Relaxed structures from a DFT study of N on O's site in amorphous InGaZnO4 of low density (5.53 g/cm³)

They can include metastable forms and reference structures, such as a clean host or a free molecule. Learned potentials proposed many of the starting structures, and made any amorphous part.

A periodic cell (Ga24In24NO95Zn24, charge -1), relaxed in HSE06:
168
Lattice="12.9385 0 0 0 12.9385 0 0 0 12.9385" pbc="T T T"
O 10.422 4.222 0.094
O 4.794 5 0.097
O 9.228 11.69 0.091
O 1.131 8.044 0.247
Ga 7.453 11.166 0.387
O 4.075 9.89 0.46
Ga 2.961 0.57 0.646
O 9.663 7.193 0.596
O 5.637 2.112 0.841
O 7.443 5.007 0.836
O 2.167 5.186 0.825
O 1.187 12.898 0.822
Ga 9.402 0.444 1.003
Zn 0.121 1.522 1.03
O 2.75 2.347 1.257
In 12.767 11.303 1.323
O 11.373 0.208 1.367
O 5.566 7.529 1.396
O 12.763 3.33 1.464
Zn 10.713 8.345 1.557
O 1.759 10.194 1.628
O 4.197 12.644 1.647
Zn 6.152 3.766 1.655
In 4.004 6.139 1.681
O 7.709 12.854 1.818
O 6.94 10.293 1.948
In 10.787 3.565 2.045
Ga 0.847 4.742 2.087
In 8.553 6.245 2.119
N 11.964 9.528 2.136
In 0.921 8.25 2.34
In 3.634 10.777 2.365
In 5.827 0.798 2.509
O 9.709 1.829 2.543
O 12.894 6.294 2.522
Ga 6.286 8.742 2.644
Ga 3.223 3.067 2.915
O 4.581 4.404 2.85
O 2.824 7.315 2.861
O 9.142 4.469 2.991
Zn 11.084 0.212 3.341
O 6.832 2.661 3.312
O 10.232 7.15 3.297
O 7.414 7.468 3.397
Zn 7.741 11.571 3.36
O 1.713 3.929 3.536
O 4.246 1.79 3.741
Ga 8.61 2.849 3.711
O 4.84 9.429 3.671
O 11.729 4.213 3.832
O 12.571 11.745 3.755
Ga 11.599 6.056 3.872
Ga 12.126 9.95 3.97
O 3.401 11.713 4.249
O 0.671 8.885 4.326
O 6.193 12.531 4.253
Zn 3.827 7.773 4.375
Zn 9.165 8.364 4.424
O 9.634 12.444 4.447
O 8.184 10.061 4.49
O 1.528 1.192 4.642
Ga 3.241 0.534 4.692
In 0.208 2.898 4.703
In 5.599 3.558 4.772
O 11.77 1.316 4.902
Zn 4.978 10.871 5.084
Zn 6.966 6.714 5.292
O 10.834 9.684 5.27
O 9.024 2.588 5.468
O 7.075 4.811 5.498
Ga 9.371 10.971 5.533
In 0.222 12.679 5.549
O 12.08 6.481 5.586
O 5.135 7.166 5.641
O 3.807 3.783 5.729
Zn 0.709 7.663 5.771
O 8.58 7.436 6.024
In 10.044 0.886 6.118
In 6.322 0.307 6.215
O 2.529 6.955 6.152
Zn 2.603 5.079 6.284
O 3.929 0.775 6.415
O 6.164 2.352 6.517
O 12.908 3.885 6.539
O 1.59 11.522 6.658
O 8.304 12.748 6.717
O 5.59 11.357 6.843
O 11.457 11.945 6.815
In 8.147 3.797 6.942
Ga 11.766 5.324 6.958
Ga 4.111 7.471 7.113
O 0.29 8.764 7.295
O 3.932 9.287 7.277
O 9.182 10.234 7.298
In 11.478 9.872 7.367
O 0.619 0.938 7.456
In 4.213 2.718 7.475
Ga 8.823 8.372 7.504
O 10.135 4.788 7.621
In 2.526 0.058 7.805
In 1.968 9.917 7.841
Zn 12.528 2.545 7.852
O 10.879 1.497 7.984
O 2.554 4.289 8.066
O 10.529 8.143 8.232
Zn 8.276 11.652 8.271
O 12.765 5.936 8.406
Ga 4.944 10.514 8.421
O 8.126 2.468 8.619
O 7.487 8.13 8.714
In 12.238 12.71 8.678
O 7.727 5.041 8.848
O 4.509 6.707 8.787
O 3.282 1.558 9.015
O 5.22 3.742 9.042
Zn 0.283 7.698 9.004
O 3.333 11.399 8.965
Ga 1.101 4.822 9.055
O 12.58 10.672 9.125
Zn 6.513 6.526 9.289
O 2.071 8.435 9.278
O 6.57 11.228 9.311
Ga 9.547 5.061 9.372
O 0.23 3.29 9.637
In 9.659 1.543 9.706
Ga 6.867 3.288 9.673
Zn 3.74 4.786 9.697
O 5.04 9.26 9.925
O 8.622 12.648 9.936
Ga 3.678 7.988 9.99
O 1.002 0.018 10.083
Ga 10.444 8.209 10.087
O 2.111 5.752 10.292
In 7.329 9.408 10.291
O 11.083 0.149 10.428
O 10.115 3.542 10.393
O 6.273 1.474 10.486
In 1.679 1.945 10.513
O 9.925 6.469 10.51
O 9.46 9.717 10.47
Ga 6.875 12.646 10.492
O 12.227 8.364 10.61
Zn 4.418 1.747 10.682
Zn 2.608 11.881 10.755
Ga 12.919 10.066 10.867
O 3.199 3.274 11.089
O 6.302 6.908 11.254
Zn 10.058 11.475 11.3
O 7.173 3.97 11.36
O 1.727 10.323 11.44
In 11.918 3.621 11.535
Zn 12.615 0.027 11.651
O 3.203 0.535 11.74
O 3.431 7.759 11.812
O 12.517 5.54 11.885
O 0.067 1.935 11.992
In 1.457 6.38 12.11
O 12.084 11.138 12.131
O 6.501 12.359 12.232
Ga 6.422 5.41 12.271
Zn 10.716 6.148 12.349
O 7.052 9.623 12.262
Zn 8.768 3.552 12.372
In 5.341 8.5 12.49
Zn 6.877 1.333 12.617
O 8.817 1.623 12.584
Zn 3.38 3.676 12.922
Ga 2.4 9.362 12.859
